Relaxed surfaces of HfLa2N3 (P-3m1)

Miller indices refer to the conventional cell with roughly a = 3.5 Å, c = 9.0 Å. A slab's termination, or an adsorbate's site, needn't be the most stable one. Unless it was free, the lattice is the bulk crystal's, which may come from another functional.

A (01-12) slab with La2 beyond the crystal's formula (8 Hf, 18 La and 24 N atoms), relaxed in r2SCAN:
50
Lattice="3.459 0 0 0 21.6888 0 0 0 26.0139" pbc="T T F"
La 1.729 15.895 7.719
La 1.729 5.939 7.819
N 0 14.316 7.934
N 0 7.649 8.126
La 1.729 12.384 8.11
N 0 10.576 8.459
Hf 1.729 9.134 8.558
N 1.729 16.3 10.048
N 1.729 5.204 10.132
La 0 3.347 10.277
La 0 18.23 10.295
La 0 14.375 10.498
La 0 7.106 10.635
N 1.729 9.245 10.594
Hf 0 10.828 10.746
N 1.729 12.303 10.693
N 1.729 20.254 10.679
N 1.729 1.482 10.833
Hf 0 21.655 10.904
N 0 17.948 12.699
La 1.729 16.113 12.828
La 1.729 5.243 12.892
N 0 10.984 12.9
N 0 0.131 12.979
Hf 1.729 1.655 13.007
N 0 3.179 13.035
Hf 1.729 12.499 13.007
N 0 14.015 13.114
La 1.729 19.756 13.122
La 1.729 8.886 13.186
N 0 7.05 13.315
Hf 0 3.344 15.11
N 1.729 1.828 15.18
N 1.729 4.745 15.335
N 1.729 12.696 15.321
Hf 0 14.171 15.268
N 1.729 15.754 15.42
La 0 17.893 15.378
La 0 10.623 15.516
La 0 6.768 15.718
La 0 21.652 15.737
N 1.729 19.795 15.882
N 1.729 8.698 15.966
Hf 1.729 15.865 17.456
N 0 14.422 17.555
La 1.729 12.614 17.904
N 0 17.349 17.888
N 0 10.683 18.08
La 1.729 19.06 18.195
La 1.729 9.103 18.295

A (01-12) slab (5 Hf, 10 La and 15 N atoms), relaxed in r2SCAN:
30
Lattice="3.459 0 0 0 10.8444 0 0 0 26.0139" pbc="T T F"
La 1.729 5.477 7.876
La 1.729 1.759 7.98
N 0 3.628 7.989
N 0 7.79 8.102
N 0 10.743 8.326
Hf 1.729 9.169 8.367
N 1.729 5.394 10.243
N 1.729 9.309 10.411
La 0 3.542 10.503
La 0 7.194 10.519
Hf 0 0.059 10.592
N 1.729 1.515 10.619
N 0 0.158 12.811
Hf 1.729 1.655 13.007
La 1.729 5.193 13.013
N 0 7.077 13.007
La 1.729 8.961 13.001
N 0 3.152 13.202
N 1.729 1.795 15.395
Hf 0 3.251 15.422
La 0 6.961 15.495
La 0 10.612 15.51
N 1.729 4.846 15.603
N 1.729 8.761 15.771
Hf 1.729 4.985 17.647
N 0 3.411 17.688
N 0 6.365 17.912
La 1.729 1.551 18.034
N 0 10.527 18.025
La 1.729 8.677 18.138

A (01-12) slab with HfLa2N beyond the crystal's formula (10 Hf, 20 La and 28 N atoms), relaxed in r2SCAN:
58
Lattice="3.459 0 0 0 21.6888 0 0 0 26.0139" pbc="T T F"
La 1.729 5.956 7.741
La 1.729 16.38 7.926
N 0 7.822 7.968
La 1.729 12.667 7.96
N 0 14.482 8.031
La 1.729 1.487 8.074
N 0 18.509 8.196
Hf 1.729 9.294 8.345
N 0 10.789 8.304
N 0 21.448 8.402
Hf 1.729 19.923 8.48
N 1.729 5.453 10.064
N 1.729 16.242 10.299
La 0 3.524 10.387
N 1.729 9.356 10.377
La 0 7.245 10.468
La 0 14.405 10.538
N 1.729 20.096 10.523
Hf 0 10.939 10.59
N 1.729 12.387 10.622
La 0 18.013 10.642
Hf 0 0.038 10.676
N 1.729 1.461 10.683
N 0 11.011 12.798
N 0 0.149 12.907
La 1.729 5.182 12.854
N 0 7.043 12.921
La 1.729 8.976 12.936
Hf 1.729 1.655 13.007
Hf 1.729 12.499 13.007
N 0 3.161 13.107
La 1.729 16.023 13.078
N 0 17.955 13.093
N 0 13.988 13.216
La 1.729 19.817 13.16
N 1.729 1.849 15.331
Hf 0 3.272 15.338
La 0 6.985 15.372
N 1.729 12.611 15.392
Hf 0 14.06 15.424
N 1.729 4.902 15.491
La 0 10.594 15.476
La 0 17.754 15.546
N 1.729 15.643 15.637
La 0 21.475 15.627
N 1.729 8.756 15.715
N 1.729 19.546 15.95
Hf 1.729 5.076 17.534
N 0 3.551 17.612
N 0 14.21 17.71
Hf 1.729 15.704 17.669
N 0 6.489 17.818
La 1.729 1.823 17.94
N 0 10.516 17.983
N 0 17.176 18.046
La 1.729 8.619 18.088
La 1.729 12.331 18.054
La 1.729 19.042 18.273

A (01-12) slab with La4N2 beyond the crystal's formula (4 Hf, 12 La and 14 N atoms), relaxed in r2SCAN:
30
Lattice="3.459 0 0 0 10.8444 0 0 0 28.1872" pbc="T T F"
La 1.729 4.731 7.587
N 0 3.084 7.817
La 1.729 1.208 8.069
N 1.729 5.371 9.859
La 0 7.298 10.081
La 0 3.34 10.361
N 1.729 9.394 10.466
N 1.729 1.466 10.715
Hf 0 10.801 10.775
N 0 7.041 12.53
La 1.729 5.197 12.681
N 0 0.104 12.873
La 1.729 8.857 12.913
Hf 1.729 1.672 12.954
N 0 3.151 13.016
N 1.729 1.813 15.171
Hf 0 3.293 15.233
N 1.729 4.861 15.314
La 0 6.952 15.274
La 0 10.612 15.506
N 1.729 8.768 15.658
Hf 1.729 5.008 17.412
N 0 3.499 17.472
N 0 6.415 17.721
La 1.729 1.625 17.826
La 1.729 8.512 18.106
N 0 10.438 18.329
La 0 3.757 20.118
N 1.729 1.881 20.37
La 0 0.234 20.601

A (01-12) slab with HfLa2N beyond the crystal's formula (5 Hf, 10 La and 13 N atoms), relaxed in r2SCAN:
28
Lattice="3.459 0 0 0 10.8444 0 0 0 26.0139" pbc="T T F"
La 1.729 5.921 7.789
La 1.729 1.538 8.055
N 0 7.699 8.057
N 0 10.646 8.381
Hf 1.729 9.195 8.458
N 1.729 5.432 10.121
La 0 3.526 10.448
N 1.729 9.291 10.498
La 0 7.202 10.572
Hf 0 0.072 10.667
N 1.729 1.486 10.691
N 0 0.155 12.897
La 1.729 5.175 12.933
Hf 1.729 1.655 13.007
N 0 7.077 13.007
N 0 3.155 13.117
La 1.729 8.979 13.081
N 1.729 1.824 15.322
Hf 0 3.238 15.347
La 0 6.952 15.442
N 1.729 4.863 15.516
La 0 10.628 15.565
N 1.729 8.723 15.893
N 0 3.508 17.633
Hf 1.729 4.959 17.556
La 1.729 1.771 17.959
N 0 6.455 17.957
La 1.729 8.234 18.225
